Relaxed structures: In0.75Al0.25As/In0.5625Al0.4375As0.75Sb0.25 on In0.75Al0.25As(001)

Each layer is strained to the substrate's lattice, and an alloy is one quasirandom cell.

Bulk In0.5625Al0.4375As0.75Sb0.25, strained in its (001) plane (7 Al, 12 As, 9 In and 4 Sb atoms), relaxed in r2SCAN+rVV10:
32
Lattice="8.4584 0 0 0 8.4584 0 0 0 12.0842" pbc="T T T"
In 0.054 0.04 0.596
Al 4.142 0.167 0.717
Al 8.454 4.173 0.679
Al 4.242 4.082 0.788
As 2.08 4.195 2.036
As 2.166 0.026 2.145
As 6.392 4.103 2.116
Sb 6.283 0.099 2.244
In 2.078 6.305 3.642
In 2.05 2.147 3.67
Al 6.441 2.248 3.732
In 6.392 6.209 3.733
As 8.387 2.141 5.182
Sb 4.309 2.234 5.278
As 0.028 6.338 5.304
Sb 4.206 6.237 5.44
In 8.44 0.068 6.798
In 0.001 4.179 6.818
In 4.24 0.066 6.994
Al 4.225 4.166 7.032
As 2.162 4.088 8.351
As 6.291 4.106 8.369
As 2.053 0.124 8.454
As 6.402 0.121 8.477
In 2.057 6.294 9.788
In 6.405 6.311 9.812
Al 6.341 2.148 9.891
Al 2.107 2.154 9.875
As 0.005 2.243 11.208
As 4.211 2.143 11.291
As 0.006 6.21 11.389
Sb 4.226 6.339 11.496

A superlattice of the two layers (16 Al, 41 As, 32 In and 7 Sb atoms), relaxed in r2SCAN:
96
Lattice="8.4584 0 0 0 8.4584 0 0 0 36.0438" pbc="T T T"
In 0.017 4.253 0.706
In 8.441 8.454 0.654
In 4.24 0.025 0.761
Al 4.212 4.226 0.894
As 2.093 0.002 2.247
As 2.18 4.235 2.248
As 6.278 4.246 2.21
As 6.362 8.453 2.264
In 2.15 2.113 3.79
In 6.307 2.131 3.771
In 6.304 6.337 3.797
In 2.159 6.352 3.818
As 8.452 2.121 5.246
As 8.445 6.346 5.283
As 4.235 2.113 5.402
As 4.25 6.351 5.449
Al 4.247 0.023 6.764
In 8.43 0.021 6.793
Al 4.246 4.211 6.753
In 8.433 4.216 6.782
As 2.222 4.228 8.137
As 2.228 0.003 8.16
As 6.228 4.129 8.228
As 6.217 0.103 8.251
In 2.171 2.127 9.692
Al 6.284 2.126 9.682
In 2.18 6.332 9.687
In 6.283 6.336 9.678
As 8.354 2.106 11.041
As 8.457 6.353 11.13
As 4.335 2.198 11.203
As 4.236 6.26 11.301
Al 4.255 4.205 12.638
In 8.425 4.207 12.625
In 4.245 0.024 12.705
In 8.439 0.023 12.656
As 2.22 4.204 14.012
As 6.228 4.22 14.094
As 2.102 0.006 14.206
As 6.353 0.001 14.242
In 2.159 6.262 15.65
In 2.151 2.177 15.666
In 6.301 2.155 15.716
In 6.298 6.293 15.701
As 0.016 2.245 17.17
As 0.01 6.191 17.154
As 4.203 2.131 17.312
As 4.215 6.312 17.312
In 0.06 8.442 18.518
Al 8.456 4.223 18.614
Al 4.145 8.451 18.587
Al 4.234 4.22 18.673
As 2.09 4.247 19.937
As 6.377 4.159 20.007
As 2.185 8.431 20.034
Sb 6.271 0.056 20.129
In 2.077 2.142 21.501
Al 6.426 2.251 21.565
In 2.077 6.306 21.579
In 6.402 6.212 21.668
As 8.392 2.138 23.003
Sb 4.316 2.239 23.136
As 0.032 6.339 23.223
Sb 4.211 6.239 23.35
In 8.44 0.09 24.663
In 0.003 4.155 24.681
In 4.242 0.083 24.864
Al 4.226 4.154 24.906
As 2.163 4.08 26.215
As 6.294 4.097 26.229
As 2.054 0.129 26.313
As 6.403 0.125 26.338
In 2.065 6.295 27.643
Al 2.111 2.149 27.729
Al 6.343 2.144 27.744
In 6.405 6.31 27.662
As 0.006 2.24 29.042
As 4.215 2.14 29.131
As 0.007 6.213 29.235
Sb 4.232 6.341 29.357
In 0.048 0.049 30.519
Al 4.146 0.18 30.65
Al 8.455 4.163 30.587
Al 4.245 4.068 30.709
As 2.076 4.169 31.936
As 6.402 4.077 32.021
As 2.162 0.051 32.06
Sb 6.287 0.123 32.176
In 2.079 6.3 33.492
In 2.031 2.155 33.615
In 6.401 6.197 33.595
Al 6.458 2.261 33.686
As 0.038 6.329 35.144
As 8.39 2.151 35.172
Sb 4.305 2.269 35.208
Sb 4.204 6.215 35.259
